Relaxed crystal structures

HfZrO4 (Pm), relaxed in r2SCAN:
{"group": "Pm", "cell": {"a": 5.194, "b": 3.457, "c": 3.768, "beta": 90.25}, "sites": [["Hf", "1a", 0.25, 0, 0], ["Zr", "1b", 0.7715, 0.5, 0.4985], ["O", "1a", 0.5789, 0, 0.356], ["O", "1b", 0.4424, 0.5, 0.8601], ["O", "1a", 0.0697, 0, 0.4919], ["O", "1b", 0.9574, 0.5, -0.0085]]}

YTaO4 (Cmc21), relaxed in r2SCAN:
{"group": "Cmc2_1", "cell": {"a": 3.848, "b": 15.114, "c": 5.41}, "sites": [["Y", "4a", 0, 0.8082, 0.42], ["Ta", "4a", 0, 0.4149, -0.0196], ["O", "4a", 0, 0.3337, 0.7044], ["O", "4a", 0, 0.2989, 0.2011], ["O", "4a", 0, 0.4757, 0.3186], ["O", "4a", 0, 0.9019, 0.0363]]}
